Relaxed structures from a DFT study of Hf on Al's site at the 1/2⟨110⟩ 60° dislocation in Al (Fm-3m)

They can include metastable forms and reference structures, such as a clean host or a free molecule. Learned potentials proposed many of the starting structures, and made any amorphous part.

The defect in the dipole's cell (Al629Hf), relaxed in PBEsol with the first 423 atoms held:
630
Lattice="43.3893 0 -0.7098 1.2841 27.7781 0.7352 0 0 8.5178" pbc="T T T"
Al 42.283 10.453 -0.291
Al 39.009 12.646 -0.262
Al 27.617 3.15 -0.191
Al 22.583 3.271 -0.233
Al 24.313 5.518 -0.17
Al 40.767 8.048 -0.192
Al 37.442 10.248 -0.186
Al 36.067 0.99 -0.058
Al 32.639 3.179 -0.118
Al 37.671 3.33 -0.068
Al 29.294 5.449 -0.14
Al 34.268 5.519 -0.109
Al 39.254 5.678 -0.104
Al 26.018 7.792 -0.125
Al 30.944 7.769 -0.119
Al 21.109 7.94 -0.125
Al 35.867 7.873 -0.133
Al 41.154 1.187 -0.003
Al 42.734 3.523 -0.03
Al 2.209 8.272 0.344
Al 3.698 10.674 0.251
Al 0.896 5.864 0.652
Al 2.873 1.386 0.794
Al 4.491 3.717 0.83
Al 39.265 24.295 0.781
Al 44.328 24.488 0.819
Al 40.845 26.63 0.753
Al 41.233 19.77 0.943
Al 42.745 22.14 0.854
Al 8.019 1.49 0.991
Al 42.991 15.171 1.014
Al 39.718 17.365 1.043
Al 18.273 1.177 1.109
Al 13.153 1.408 1.09
Al 9.747 3.768 1.118
Al 6.125 5.994 1.135
Al 41.42 12.756 1.096
Al 38.171 14.949 1.142
Al 25.104 3.194 1.203
Al 20.053 3.373 1.179
Al 14.944 3.61 1.175
Al 21.814 5.596 1.242
Al 43.195 8.152 1.166
Al 39.868 10.345 1.187
Al 36.594 12.546 1.214
Al 33.527 0.907 1.316
Al 30.129 3.143 1.265
Al 35.153 3.246 1.332
Al 26.805 5.466 1.262
Al 31.78 5.468 1.298
Al 36.758 5.592 1.316
Al 16.768 5.804 1.251
Al 41.759 5.77 1.322
Al 11.492 6.012 1.274
Al 28.48 7.762 1.299
Al 33.406 7.808 1.298
Al 23.559 7.853 1.292
Al 18.676 8.045 1.302
Al 38.322 7.954 1.264
Al 13.914 8.303 1.338
Al 35.008 10.167 1.269
Al 38.609 1.086 1.392
Al 40.196 3.424 1.367
Al 9.278 8.399 1.398
Al 20.391 10.314 1.353
Al 15.6 10.571 1.396
Al 17.28 12.84 1.433
Al 10.841 10.766 1.463
Al 12.485 13.056 1.479
Al 14.131 15.335 1.505
Al 9.285 15.421 1.545
Al 2.543 26.828 1.519
Al 4.59 8.361 1.597
Al 6.091 10.733 1.584
Al 7.673 13.087 1.55
Al 4.438 15.35 1.617
Al 1.169 17.57 1.647
Al 6.042 17.709 1.586
Al 10.927 17.733 1.557
Al 2.744 19.945 1.594
Al 12.593 20.028 1.586
Al 7.667 20.05 1.58
Al 4.342 22.299 1.57
Al 14.298 22.302 1.631
Al 9.317 22.37 1.6
Al 5.97 24.639 1.578
Al 7.621 26.969 1.622
Al 2.851 12.971 1.67
Al 16.026 24.549 1.694
Al 10.992 24.67 1.651
Al 12.698 26.944 1.728
Al 1.298 10.569 1.763
Al 17.784 26.762 1.766
Al 1.9 3.621 2.147
Al 38.295 26.529 2.14
Al 0.314 1.288 2.159
Al 3.465 5.945 2.217
Al 41.802 24.394 2.223
Al 43.389 26.731 2.198
Al 5.437 1.463 2.298
Al 43.678 19.864 2.326
Al 40.24 22.048 2.268
Al 7.12 3.751 2.441
Al 43.83 12.869 2.449
Al 42.132 17.473 2.403
Al 38.805 19.665 2.425
Al 15.714 1.298 2.523
Al 10.59 1.477 2.476
Al 42.283 10.453 2.548
Al 40.58 15.061 2.495
Al 27.617 3.15 2.649
Al 22.583 3.271 2.606
Al 17.508 3.488 2.596
Al 12.357 3.721 2.583
Al 40.767 8.048 2.648
Al 39.009 12.646 2.577
Al 32.639 3.179 2.722
Al 29.294 5.449 2.7
Al 24.312 5.518 2.669
Al 34.268 5.519 2.73
Al 19.304 5.694 2.663
Al 39.254 5.678 2.736
Al 14.176 5.92 2.684
Al 8.78 6.023 2.666
Al 26.018 7.792 2.714
Al 30.943 7.769 2.72
Al 21.109 7.94 2.714
Al 35.867 7.873 2.706
Al 16.274 8.166 2.736
Al 37.442 10.248 2.653
Al 36.067 0.99 2.781
Al 41.154 1.187 2.837
Al 37.671 3.33 2.771
Al 42.734 3.523 2.809
Al 11.592 8.408 2.785
Al 17.988 10.436 2.791
Al 13.221 10.698 2.846
Al 6.946 8.365 2.88
Al 8.466 10.761 2.934
Al 14.886 12.964 2.875
Al 10.078 13.096 2.929
Al 11.711 15.399 2.942
Al 5.264 13.044 3.023
Al 6.861 15.402 2.995
Al 3.602 17.651 3.031
Al 8.484 17.739 2.988
Al 13.367 17.689 2.969
Al 5.204 20.01 3.003
Al 15.051 19.967 3.008
Al 10.131 20.057 3.002
Al 1.852 22.226 2.984
Al 6.83 22.35 3.002
Al 11.806 22.353 3.037
Al 3.457 24.572 2.968
Al 8.481 24.676 3.034
Al 5.082 26.911 2.983
Al 3.698 10.674 3.091
Al 2.017 15.271 3.087
Al 13.506 24.626 3.097
Al 10.161 26.978 3.105
Al 2.209 8.272 3.184
Al 15.237 26.868 3.173
Al 0.896 5.864 3.491
Al 2.873 1.386 3.633
Al 39.265 24.295 3.62
Al 40.845 26.63 3.592
Al 4.491 3.717 3.669
Al 42.745 22.14 3.694
Al 44.328 24.488 3.658
Al 8.019 1.49 3.83
Al 41.233 19.77 3.782
Al 18.273 1.177 3.948
Al 13.153 1.408 3.929
Al 41.42 12.756 3.935
Al 42.991 15.171 3.853
Al 39.718 17.365 3.882
Al 25.104 3.194 4.042
Al 20.053 3.373 4.018
Al 14.944 3.61 4.014
Al 9.747 3.768 3.958
Al 6.125 5.994 3.974
Al 43.195 8.152 4.005
Al 39.868 10.345 4.027
Al 38.171 14.949 3.981
Al 30.129 3.143 4.105
Al 26.805 5.466 4.102
Al 31.78 5.468 4.137
Al 21.814 5.596 4.082
Al 16.768 5.804 4.09
Al 11.492 6.012 4.114
Al 28.48 7.762 4.138
Al 33.406 7.808 4.137
Al 23.559 7.853 4.131
Al 18.676 8.045 4.142
Al 38.322 7.954 4.104
Al 35.008 10.167 4.108
Al 36.594 12.546 4.053
Al 33.527 0.907 4.155
Al 38.609 1.086 4.231
Al 35.153 3.246 4.171
Al 40.196 3.424 4.206
Al 36.758 5.592 4.155
Al 41.759 5.77 4.161
Al 13.914 8.303 4.177
Al 9.278 8.399 4.238
Al 20.391 10.314 4.192
Al 15.6 10.571 4.235
Al 10.841 10.766 4.302
Al 17.28 12.84 4.272
Al 12.485 13.056 4.318
Al 14.131 15.335 4.344
Al 4.59 8.361 4.436
Al 6.091 10.733 4.423
Al 7.673 13.087 4.389
Al 9.285 15.421 4.384
Al 6.042 17.709 4.425
Al 10.927 17.733 4.397
Al 2.744 19.945 4.433
Al 12.593 20.028 4.425
Al 7.667 20.05 4.419
Al 4.342 22.299 4.409
Al 9.317 22.37 4.44
Al 5.97 24.639 4.417
Al 2.543 26.828 4.358
Al 2.851 12.971 4.509
Al 4.438 15.35 4.456
Al 1.169 17.57 4.487
Al 14.298 22.302 4.47
Al 16.026 24.549 4.533
Al 10.992 24.67 4.49
Al 7.621 26.969 4.461
Al 1.298 10.569 4.602
Al 17.784 26.762 4.605
Al 12.698 26.944 4.567
Al 0.314 1.288 4.998
Al 1.9 3.621 4.986
Al 38.295 26.529 4.98
Al 43.389 26.731 5.037
Al 5.437 1.463 5.137
Al 3.465 5.945 5.056
Al 40.24 22.048 5.107
Al 41.802 24.394 5.062
Al 42.132 17.473 5.243
Al 43.678 19.864 5.165
Al 10.59 1.477 5.316
Al 7.12 3.751 5.281
Al 43.83 12.869 5.289
Al 40.58 15.061 5.334
Al 38.805 19.665 5.265
Al 15.714 1.298 5.362
Al 22.583 3.271 5.445
Al 17.508 3.488 5.436
Al 12.357 3.721 5.422
Al 42.283 10.453 5.387
Al 39.009 12.646 5.417
Al 27.617 3.15 5.488
Al 29.294 5.449 5.539
Al 24.312 5.518 5.508
Al 19.304 5.694 5.502
Al 14.176 5.92 5.523
Al 8.78 6.023 5.506
Al 35.867 7.873 5.545
Al 40.767 8.048 5.487
Al 37.442 10.248 5.493
Al 36.067 0.99 5.62
Al 32.639 3.179 5.561
Al 37.671 3.33 5.61
Al 42.734 3.523 5.648
Al 34.268 5.519 5.57
Al 39.254 5.678 5.575
Al 26.018 7.792 5.553
Al 30.944 7.769 5.56
Al 21.109 7.94 5.553
Al 16.274 8.166 5.576
Al 11.592 8.408 5.624
Al 17.988 10.436 5.63
Al 41.154 1.187 5.676
Al 6.946 8.365 5.72
Al 13.221 10.698 5.685
Al 14.886 12.964 5.714
Al 8.466 10.761 5.773
Al 10.078 13.096 5.768
Al 6.861 15.402 5.835
Al 11.711 15.399 5.781
Al 8.484 17.739 5.827
Al 13.367 17.689 5.809
Al 5.204 20.01 5.842
Al 15.051 19.967 5.847
Al 10.131 20.057 5.841
Al 1.852 22.226 5.823
Al 6.83 22.35 5.841
Al 3.457 24.572 5.807
Al 5.082 26.911 5.823
Al 3.698 10.674 5.93
Al 5.264 13.044 5.863
Al 2.017 15.271 5.926
Al 3.602 17.651 5.871
Al 11.806 22.353 5.877
Al 13.506 24.626 5.936
Al 8.481 24.676 5.873
Al 10.161 26.978 5.945
Al 2.209 8.272 6.023
Al 15.237 26.868 6.012
Al 0.896 5.864 6.33
Al 40.845 26.63 6.432
Al 2.873 1.386 6.472
Al 4.491 3.717 6.508
Al 42.745 22.14 6.533
Al 39.265 24.295 6.459
Al 44.328 24.488 6.497
Al 41.233 19.77 6.622
Al 8.019 1.49 6.669
Al 42.991 15.171 6.692
Al 39.718 17.365 6.722
Al 18.273 1.177 6.787
Al 13.153 1.408 6.769
Al 9.747 3.768 6.797
Al 6.125 5.994 6.814
Al 43.195 8.152 6.845
Al 41.42 12.756 6.775
Al 38.171 14.949 6.82
Al 30.129 3.143 6.944
Al 25.104 3.194 6.882
Al 20.053 3.373 6.858
Al 14.944 3.61 6.853
Al 26.805 5.466 6.941
Al 21.814 5.596 6.921
Al 16.768 5.804 6.929
Al 38.322 7.954 6.943
Al 35.008 10.167 6.948
Al 39.868 10.345 6.866
Al 36.594 12.546 6.893
Al 33.527 0.907 6.995
Al 35.153 3.246 7.01
Al 40.196 3.424 7.046
Al 31.78 5.468 6.976
Al 36.758 5.592 6.995
Al 41.759 5.77 7
Al 11.493 6.012 6.953
Al 28.48 7.762 6.977
Al 33.406 7.808 6.976
Al 23.559 7.853 6.971
Al 18.676 8.045 6.981
Al 13.914 8.303 7.016
Al 20.391 10.314 7.032
Al 38.609 1.086 7.071
Al 9.278 8.399 7.077
Al 15.6 10.571 7.074
Al 10.841 10.766 7.142
Al 17.28 12.84 7.112
Al 7.673 13.087 7.228
Al 12.485 13.056 7.157
Al 14.131 15.335 7.183
Al 9.285 15.421 7.223
Al 10.927 17.733 7.236
Al 4.342 22.299 7.248
Al 2.543 26.828 7.197
Al 4.59 8.361 7.275
Al 6.091 10.733 7.262
Al 2.851 12.971 7.348
Al 4.438 15.35 7.295
Al 1.169 17.57 7.326
Al 6.042 17.709 7.265
Al 2.744 19.945 7.273
Al 12.593 20.028 7.264
Al 7.667 20.05 7.258
Al 14.298 22.302 7.31
Al 9.317 22.37 7.279
Al 5.97 24.639 7.256
Al 10.992 24.67 7.33
Al 7.621 26.969 7.301
Al 1.298 10.569 7.442
Al 16.026 24.549 7.372
Al 17.784 26.762 7.445
Al 12.698 26.944 7.406
Al 0.314 1.288 7.838
Al 1.9 3.621 7.826
Al 38.295 26.529 7.819
Al 3.465 5.945 7.895
Al 40.24 22.048 7.947
Al 41.802 24.394 7.901
Al 43.389 26.731 7.876
Al 5.437 1.463 7.977
Al 43.678 19.864 8.005
Al 7.12 3.751 8.12
Al 43.83 12.869 8.128
Al 42.132 17.473 8.082
Al 38.805 19.665 8.104
Al 15.714 1.298 8.202
Al 10.59 1.477 8.155
Al 40.58 15.061 8.174
Al 17.508 3.488 8.275
Al 12.357 3.721 8.262
Al 19.304 5.694 8.341
Al 8.78 6.023 8.345
Al 14.176 5.92 8.362
Al 16.274 8.166 8.415
Al 11.592 8.408 8.464
Al 17.988 10.436 8.47
Al 13.221 10.698 8.524
Al 6.946 8.365 8.559
Al 8.466 10.761 8.613
Al 14.886 12.964 8.553
Al 10.078 13.096 8.607
Al 11.711 15.399 8.621
Al 13.367 17.689 8.648
Al 3.457 24.572 8.647
Al 5.264 13.044 8.702
Al 6.861 15.402 8.674
Al 3.602 17.651 8.71
Al 8.484 17.739 8.667
Al 5.204 20.01 8.681
Al 15.051 19.967 8.687
Al 10.131 20.057 8.68
Al 1.852 22.226 8.663
Al 6.83 22.35 8.681
Al 11.806 22.353 8.716
Al 8.481 24.676 8.713
Al 5.082 26.911 8.662
Al 2.017 15.271 8.766
Al 13.506 24.626 8.776
Al 10.161 26.978 8.784
Al 15.237 26.868 8.852
Al 25.911 0.878 -0.269
Al 20.828 1.054 -0.307
Al 30.994 0.854 -0.163
Al 34.174 12.465 -0.153
Al 27.685 10.09 -0.097
Al 32.568 10.109 -0.123
Al 22.815 10.208 -0.079
Al 29.319 12.411 -0.081
Al 30.947 14.728 -0.085
Al 24.488 12.484 -0.042
Al 26.125 14.796 -0.009
Al 29.359 19.387 0.099
Al 24.61 19.454 0.168
Al 32.506 21.824 0.327
Al 27.205 21.909 0.259
Al 28.916 24.085 0.34
Al 23.7 24.182 0.275
Al 25.459 26.418 0.367
Al 30.614 26.348 0.464
Al 34.132 24.104 0.627
Al 35.742 26.433 0.664
Al 37.716 21.953 0.81
Al 23.37 0.958 1.123
Al 36.406 19.543 1.116
Al 28.451 0.848 1.191
Al 34.914 17.139 1.216
Al 25.247 10.129 1.332
Al 30.125 10.085 1.313
Al 31.745 12.419 1.31
Al 33.35 14.77 1.282
Al 26.903 12.424 1.358
Al 22.069 12.574 1.394
Al 28.528 14.737 1.375
Al 23.712 14.829 1.433
Al 30.136 17.051 1.384
Al 31.671 19.452 1.427
Al 18.931 15.109 1.467
Al 25.364 17.088 1.478
Al 20.603 17.376 1.51
Al 15.795 17.61 1.54
Al 26.981 19.452 1.528
Al 22.295 19.64 1.578
Al 17.49 19.884 1.586
Al 29.889 21.823 1.632
Al 24.426 21.892 1.625
Al 19.316 22.129 1.631
Al 26.256 24.117 1.721
Al 21.114 24.325 1.699
Al 31.522 24.082 1.849
Al 28.027 26.356 1.816
Al 22.901 26.514 1.769
Al 33.189 26.361 1.999
Al 35.152 21.871 2.074
Al 36.716 24.197 2.149
Al 20.829 1.052 2.535
Al 37.316 17.247 2.538
Al 25.915 0.884 2.57
Al 35.761 14.846 2.633
Al 30.996 0.857 2.678
Al 27.684 10.091 2.746
Al 32.568 10.108 2.716
Al 34.172 12.467 2.685
Al 32.513 17.086 2.721
Al 34.032 19.453 2.705
Al 22.814 10.207 2.761
Al 29.321 12.407 2.76
Al 24.483 12.477 2.8
Al 19.67 12.703 2.833
Al 26.123 14.75 2.832
Al 30.933 14.734 2.757
Al 21.316 14.963 2.872
Al 16.538 15.231 2.907
Al 27.74 17.093 2.86
Al 22.975 17.212 2.907
Al 18.203 17.501 2.948
Al 29.315 19.45 2.912
Al 24.658 19.475 2.958
Al 19.902 19.771 2.999
Al 27.213 21.859 3.018
Al 21.847 22.009 3.046
Al 16.798 22.227 3.057
Al 23.678 24.208 3.122
Al 18.563 24.447 3.12
Al 32.506 21.821 3.168
Al 28.913 24.097 3.179
Al 25.456 26.433 3.204
Al 20.342 26.638 3.189
Al 30.611 26.348 3.306
Al 34.134 24.102 3.466
Al 35.747 26.434 3.505
Al 37.715 21.954 3.649
Al 28.452 0.847 4.034
Al 23.37 0.957 3.964
Al 36.406 19.543 3.958
Al 31.746 12.417 4.148
Al 33.345 14.773 4.121
Al 34.913 17.143 4.054
Al 25.247 10.128 4.174
Al 30.125 10.083 4.155
Al 26.903 12.42 4.206
Al 22.07 12.575 4.238
Al 28.529 14.737 4.218
Al 30.123 17.069 4.221
Al 31.668 19.445 4.248
Al 23.712 14.831 4.27
Al 18.931 15.107 4.311
Al 25.361 17.092 4.286
Al 20.603 17.374 4.35
Al 15.794 17.609 4.381
Al 26.971 19.479 4.363
Al 22.297 19.639 4.392
Al 17.489 19.884 4.427
Al 29.896 21.825 4.448
Al 24.447 21.889 4.428
Al 19.315 22.13 4.48
Al 26.251 24.122 4.536
Al 21.116 24.323 4.545
Al 22.902 26.508 4.622
Al 31.524 24.084 4.69
Al 28.026 26.351 4.66
Al 33.191 26.361 4.838
Al 35.139 21.87 4.914
Al 36.709 24.194 4.99
Al 25.91 0.874 5.41
Al 20.828 1.053 5.374
Al 37.313 17.247 5.377
Al 30.998 0.855 5.516
Al 34.174 12.465 5.524
Al 35.763 14.844 5.472
Al 34.017 19.455 5.545
Al 27.686 10.087 5.587
Al 32.568 10.108 5.555
Al 22.817 10.208 5.6
Al 29.321 12.406 5.602
Al 24.487 12.483 5.643
Al 30.942 14.729 5.593
Al 32.524 17.077 5.553
Al 19.668 12.701 5.672
Al 26.126 14.795 5.672
Al 21.319 14.962 5.715
Al 16.536 15.233 5.747
Al 27.744 17.129 5.706
Al 22.984 17.209 5.74
Al 29.347 19.43 5.716
Al 18.21 17.506 5.787
Al 24.612 19.455 5.757
Al 19.919 19.775 5.836
Al 27.233 21.923 5.781
Al 21.892 21.997 5.889
Al 16.8 22.227 5.898
Al 32.489 21.826 6.017
Al 28.926 24.086 6.019
Al 23.711 24.163 5.974
Al 18.562 24.452 5.96
Al 25.455 26.416 6.04
Al 20.342 26.636 6.03
Al 30.622 26.347 6.148
Al 34.131 24.101 6.307
Al 35.742 26.433 6.346
Al 37.713 21.952 6.486
Al 23.374 0.952 6.803
Al 36.401 19.542 6.794
Al 28.454 0.851 6.872
Al 34.915 17.137 6.892
Al 25.249 10.13 7.011
Al 30.127 10.081 6.993
Al 26.904 12.447 7.041
Al 31.749 12.417 6.989
Al 33.356 14.766 6.958
Al 30.154 17.054 7.046
Al 22.071 12.578 7.075
Al 23.722 14.845 7.111
Al 28.532 14.768 7.058
Al 18.931 15.108 7.149
Al 25.368 17.155 7.146
Al 31.668 19.449 7.098
Al 20.608 17.372 7.188
Al 15.796 17.61 7.219
Al 22.291 19.634 7.245
Hf 26.97 19.569 7.212
Al 17.495 19.882 7.266
Al 29.724 21.744 7.297
Al 24.687 21.816 7.28
Al 19.313 22.131 7.315
Al 26.291 24.155 7.391
Al 21.132 24.312 7.382
Al 31.493 24.049 7.529
Al 28.043 26.36 7.498
Al 22.903 26.511 7.454
Al 33.176 26.348 7.675
Al 35.153 21.87 7.753
Al 36.714 24.196 7.828
Al 37.313 17.247 8.216
Al 35.764 14.843 8.312
Al 32.527 17.073 8.399
Al 34.021 19.451 8.384
Al 19.668 12.702 8.512
Al 21.32 14.962 8.545
Al 27.753 17.107 8.528
Al 16.535 15.233 8.585
Al 22.983 17.212 8.591
Al 18.212 17.505 8.626
Al 19.918 19.777 8.679
Al 21.887 21.998 8.719
Al 16.8 22.227 8.736
Al 18.562 24.451 8.797
Al 20.34 26.638 8.866
